Relaxed structures: PdSn3 with Au on 4 of 8 Pd sites and In on 7 of 24 Sn sites

The cell and atoms relaxed within their starting symmetry. The learned potential PET-MAD chose the sites of any additives.

The crystal (Au4In7Pd4Sn17), relaxed in r2SCAN:
32
Lattice="9.3142 -0.0064 -0.0071 -0.0495 9.3496 0.0016 -2.3228 -2.3344 8.5641" pbc="T T T"
In 2.327 0.856 0.003
In 0.83 7.025 0.002
In 3.757 7.014 0.001
In 6.936 8.51 0.003
Pd 4.66 -0.011 1.424
Pd -0.051 4.684 1.413
Au -0.006 -0.006 1.598
Au 4.628 4.679 1.589
Sn 6.91 0.779 2.91
Sn 3.844 2.238 2.854
Sn 0.775 2.44 2.863
Sn 7.026 3.866 2.904
Sn 2.219 5.477 2.883
Sn -0.825 6.92 2.893
Sn 5.425 7.106 2.869
Sn 2.352 8.554 2.906
Sn 3.081 4.606 5.636
Sn 4.757 -1.552 5.679
Sn -1.543 -0.071 5.676
Sn 1.537 0.067 5.671
Sn 4.552 1.526 5.674
Sn 0.09 3.142 5.693
Sn 6.158 4.748 5.655
Sn -0.138 6.2 5.706
Au 6.972 2.341 6.959
Au 2.291 6.998 6.97
Pd 2.333 2.345 7.144
Pd 6.937 7 7.138
In 3.174 -0.009 8.558
In 6.126 -0.015 8.554
In -0.018 1.481 8.559
Sn 4.64 3.212 8.559
